Relaxed crystal structures

CoPt5P (P4/mmm), relaxed in r2SCAN:
{"group": "P4/mmm", "cell": {"a": 3.88, "c": 6.923}, "sites": [["Pt", "1a", 0, 0, 0], ["Pt", "4i", 0, 0.5, 0.2885], ["Co", "1c", 0.5, 0.5, 0], ["P", "1b", 0, 0, 0.5]]}

CoSi3P4 (I-42m), relaxed in r2SCAN:
{"group": "I-42m", "cell": {"a": 5.138, "c": 10.487}, "sites": [["Co", "2a", 0, 0, 0], ["Si", "2b", 0, 0, 0.5], ["Si", "4d", 0, 0.5, 0.25], ["P", "8i", 0.2395, 0.2395, 0.1186]]}

Co2SiP5 (C2/m), relaxed in r2SCAN:
{"group": "I2/m", "cell": {"a": 7.677, "b": 7.75, "c": 7.776, "beta": 89.48}, "sites": [["Co", "4e", 0.25, 0.25, 0.25], ["Co", "4f", 0.25, 0.25, 0.75], ["Si", "4i", 0.1468, 0, 0.3612], ["P", "4i", 0.8512, 0, 0.3403], ["P", "8j", 0.0025, 0.3507, 0.1451], ["P", "8j", 0.3493, 0.1479, 0.001]]}

Co4Pt20SiP3 (P4/mmm), relaxed in r2SCAN:
{"group": "P4/mmm", "cell": {"a": 7.757, "c": 6.94}, "sites": [["Pt", "1a", 0, 0, 0], ["Pt", "1c", 0.5, 0.5, 0], ["Pt", "2f", 0, 0.5, 0], ["Pt", "8s", 0.251, 0, 0.288], ["Pt", "8t", 0.2502, 0.5, 0.2883], ["Co", "4j", 0.2494, 0.2494, 0], ["Si", "1b", 0, 0, 0.5], ["P", "1d", 0.5, 0.5, 0.5], ["P", "2e", 0, 0.5, 0.5]]}

Co4Pt20BP3 (P4/mmm), relaxed in r2SCAN:
{"group": "P4/mmm", "cell": {"a": 7.719, "c": 6.877}, "sites": [["Co", "4j", 0.2466, 0.2466, 0], ["Pt", "1a", 0, 0, 0], ["Pt", "1c", 0.5, 0.5, 0], ["Pt", "2f", 0, 0.5, 0], ["Pt", "8s", 0.2456, 0, 0.2953], ["Pt", "8t", 0.2491, 0.5, 0.2873], ["B", "1b", 0, 0, 0.5], ["P", "1d", 0.5, 0.5, 0.5], ["P", "2e", 0, 0.5, 0.5]]}

Co8Pt16BP3 (P4/mmm), relaxed in r2SCAN:
{"group": "P4/mmm", "cell": {"a": 7.687, "c": 6.657}, "sites": [["Co", "4j", 0.2444, 0.2444, 0], ["Co", "1a", 0, 0, 0], ["Co", "1c", 0.5, 0.5, 0], ["Co", "2f", 0, 0.5, 0], ["Pt", "8s", 0.2454, 0, 0.2866], ["Pt", "8t", 0.2494, 0.5, 0.2762], ["B", "1b", 0, 0, 0.5], ["P", "1d", 0.5, 0.5, 0.5], ["P", "2e", 0, 0.5, 0.5]]}

Co6Pt18BP3 (P4/mmm), relaxed in r2SCAN:
{"group": "P4/mmm", "cell": {"a": 7.722, "c": 6.764}, "sites": [["Co", "4j", 0.2469, 0.2469, 0], ["Pt", "1a", 0, 0, 0], ["Pt", "1c", 0.5, 0.5, 0], ["Co", "2f", 0, 0.5, 0], ["Pt", "8s", 0.2465, 0, 0.2911], ["Pt", "8t", 0.2474, 0.5, 0.2823], ["B", "1b", 0, 0, 0.5], ["P", "1d", 0.5, 0.5, 0.5], ["P", "2e", 0, 0.5, 0.5]]}

Co10Pt20BP4 (P4/m), relaxed in r2SCAN:
{"group": "P4/m", "cell": {"a": 8.605, "c": 6.668}, "sites": [["Co", "1a", 0, 0, 0], ["Co", "1c", 0.5, 0.5, 0], ["Co", "4j", 0.3954, 0.1985, 0], ["Co", "4j", 0.0976, 0.2939, 0], ["Pt", "8l", 0.1959, 0.0981, 0.2866], ["Pt", "8l", 0.2991, 0.4001, 0.2774], ["Pt", "4i", 0, 0.5, 0.2762], ["B", "1b", 0, 0, 0.5], ["P", "4k", 0.397, 0.1987, 0.5]]}

Co8Pt16BP3 (Pmm2), relaxed in r2SCAN:
{"group": "Pmm2", "cell": {"a": 7.697, "b": 6.721, "c": 7.704}, "sites": [["B", "1a", 0, 0, 0.2457], ["Co", "1a", 0, 0, 0.9841], ["Co", "1a", 0, 0, 0.5111], ["Co", "1c", 0.5, 0, 0.0019], ["Co", "1c", 0.5, 0, 0.497], ["Co", "2e", 0.2657, 0, 0.2498], ["Co", "2e", 0.244, 0, 0.7546], ["Pt", "2g", 0, 0.2962, 0.244], ["Pt", "2g", 0, 0.2826, 0.755], ["Pt", "2h", 0.5, 0.2828, 0.25], ["Pt", "2h", 0.5, 0.2735, 0.7495], ["Pt", "4i", 0.2487, 0.2829, -0.0016], ["Pt", "4i", 0.2514, 0.2784, 0.5018], ["P", "1b", 0, 0.5, 0.5059], ["P", "1d", 0.5, 0.5, -0.0033], ["P", "1d", 0.5, 0.5, 0.502]]}

Co8Pt16BP3 (P4mm), relaxed in r2SCAN:
{"group": "P4mm", "cell": {"a": 7.645, "c": 6.768}, "sites": [["Pt", "1a", 0, 0, -0.0147], ["Pt", "1b", 0.5, 0.5, 0], ["Pt", "2c", 0.5, 0, -0.0049], ["Co", "4e", 0.2256, 0, 0.27], ["Pt", "4e", 0.2459, 0, 0.6743], ["Pt", "4f", 0.2399, 0.5, 0.2817], ["Pt", "4f", 0.2489, 0.5, 0.7078], ["Co", "4d", 0.2424, 0.2424, 0.0017], ["B", "1a", 0, 0, 0.4935], ["P", "1b", 0.5, 0.5, 0.4913], ["P", "2c", 0.5, 0, 0.4844]]}

Co6Pt18BP3 (Pmmm), relaxed in r2SCAN:
{"group": "Pmmm", "cell": {"a": 7.657, "b": 7.754, "c": 6.78}, "sites": [["Co", "4y", 0.2476, 0.2507, 0], ["Pt", "1a", 0, 0, 0], ["Pt", "1b", 0.5, 0, 0], ["Co", "1e", 0, 0.5, 0], ["Co", "1f", 0.5, 0.5, 0], ["Pt", "4w", 0.2447, 0, 0.2954], ["Pt", "4u", 0, 0.2498, 0.29], ["Pt", "4x", 0.2492, 0.5, 0.275], ["Pt", "4v", 0.5, 0.2529, 0.2829], ["B", "1c", 0, 0, 0.5], ["P", "1d", 0.5, 0, 0.5], ["P", "1g", 0, 0.5, 0.5], ["P", "1h", 0.5, 0.5, 0.5]]}
